Relaxed crystal structures

SrCoSiH (P4/nmm), relaxed in r2SCAN:
{"group": "P4/nmm", "origin": 2, "cell": {"a": 3.922, "c": 8.66}, "sites": [["Sr", "2c", 0.25, 0.25, 0.1641], ["Co", "2b", 0.75, 0.25, 0.5], ["Si", "2c", 0.25, 0.25, 0.6242], ["H", "2a", 0.75, 0.25, 0]]}

BaRhSiH (P4/nmm), relaxed in r2SCAN:
{"group": "P4/nmm", "origin": 2, "cell": {"a": 4.139, "c": 9.501}, "sites": [["Ba", "2c", 0.25, 0.25, 0.1672], ["Rh", "2b", 0.75, 0.25, 0.5], ["Si", "2c", 0.25, 0.25, 0.6208], ["H", "2a", 0.75, 0.25, 0]]}

SrNiAl4Si2 (R-3m), relaxed in r2SCAN:
{"group": "R-3m", "cell": {"a": 4.095, "c": 32.317}, "sites": [["Sr", "3b", 0, 0, 0.5], ["Ni", "3a", 0, 0, 0], ["Al", "6c", 0, 0, 0.075], ["Al", "6c", 0, 0, 0.3102], ["Si", "6c", 0, 0, 0.2316]]}

La2Si2O (Pmmn), relaxed in r2SCAN:
{"group": "Pmmn", "origin": 2, "cell": {"a": 4.445, "b": 4.011, "c": 12.779}, "sites": [["La", "2a", 0.25, 0.25, 0.09], ["La", "2b", 0.25, 0.75, 0.3932], ["Si", "2a", 0.25, 0.25, 0.7685], ["Si", "2b", 0.25, 0.75, 0.6611], ["O", "2b", 0.25, 0.75, 0.993]]}

SrLa2Si2S2 (R-3m), relaxed in PBEsol:
{"group": "R-3m", "cell": {"a": 4.117, "c": 33.73}, "sites": [["Sr", "3b", 0, 0, 0.5], ["La", "6c", 0, 0, 0.0614], ["Si", "6c", 0, 0, 0.3354], ["S", "6c", 0, 0, 0.2185]]}

SrLa2Si2S2 (R-3m), relaxed in r2SCAN:
{"group": "R-3m", "cell": {"a": 4.163, "c": 34.315}, "sites": [["Sr", "3b", 0, 0, 0.5], ["La", "6c", 0, 0, 0.0609], ["Si", "6c", 0, 0, 0.3356], ["S", "6c", 0, 0, 0.2182]]}

NaLa2Si2SBr (R3m), relaxed in PBEsol:
{"group": "R3m", "cell": {"a": 4.107, "c": 34.438}, "sites": [["Na", "3a", 0, 0, 0.4901], ["La", "3a", 0, 0, 0.0653], ["La", "3a", 0, 0, 0.9453], ["Si", "3a", 0, 0, 0.3395], ["Si", "3a", 0, 0, 0.6686], ["S", "3a", 0, 0, 0.7814], ["Br", "3a", 0, 0, 0.2186]]}

BaLa2Si2S2 (R-3m), relaxed in r2SCAN:
{"group": "R-3m", "cell": {"a": 4.216, "c": 35.205}, "sites": [["Ba", "3b", 0, 0, 0.5], ["La", "6c", 0, 0, 0.0591], ["Si", "6c", 0, 0, 0.3357], ["S", "6c", 0, 0, 0.2226]]}

La2MgSi2S2 (R-3m), relaxed in PBEsol:
{"group": "R-3m", "cell": {"a": 3.999, "c": 32.147}, "sites": [["Mg", "3b", 0, 0, 0.5], ["La", "6c", 0, 0, 0.0652], ["Si", "6c", 0, 0, 0.3352], ["S", "6c", 0, 0, 0.2095]]}

Ca3La4Si4S5 (R-3m), relaxed in r2SCAN:
{"group": "R-3m", "cell": {"a": 4.096, "c": 77.097}, "sites": [["Ca", "3b", 0, 0, 0.5], ["Ca", "6c", 0, 0, 0.1245], ["La", "6c", 0, 0, 0.691], ["La", "6c", 0, 0, 0.7458], ["Si", "6c", 0, 0, 0.0526], ["Si", "6c", 0, 0, 0.3842], ["S", "3a", 0, 0, 0], ["S", "6c", 0, 0, 0.437], ["S", "6c", 0, 0, 0.8123]]}

SrLa2Si2S2 (R-3m), relaxed in PBEsol:
{"group": "R-3m", "cell": {"a": 4.118, "c": 67.428}, "sites": [["Sr", "6c", 0, 0, 0.1407], ["La", "6c", 0, 0, 0.3597], ["La", "6c", 0, 0, 0.4213], ["Si", "6c", 0, 0, 0.0582], ["Si", "6c", 0, 0, 0.7229], ["S", "3a", 0, 0, 0], ["S", "3b", 0, 0, 0.5], ["S", "6c", 0, 0, 0.7813]]}

CaLa2Si2S2 (R-3m), relaxed in r2SCAN:
{"group": "R-3m", "cell": {"a": 4.108, "c": 67.177}, "sites": [["Ca", "6c", 0, 0, 0.1426], ["La", "6c", 0, 0, 0.361], ["La", "6c", 0, 0, 0.4238], ["Si", "6c", 0, 0, 0.0602], ["Si", "6c", 0, 0, 0.7248], ["S", "3a", 0, 0, 0], ["S", "3b", 0, 0, 0.5], ["S", "6c", 0, 0, 0.7853]]}

CaLa2Si2S2 (R-3m), relaxed in r2SCAN:
{"group": "R-3m", "cell": {"a": 4.107, "c": 33.597}, "sites": [["Ca", "3a", 0, 0, 0], ["La", "6c", 0, 0, 0.4374], ["Si", "6c", 0, 0, 0.1646], ["S", "6c", 0, 0, 0.2855]]}
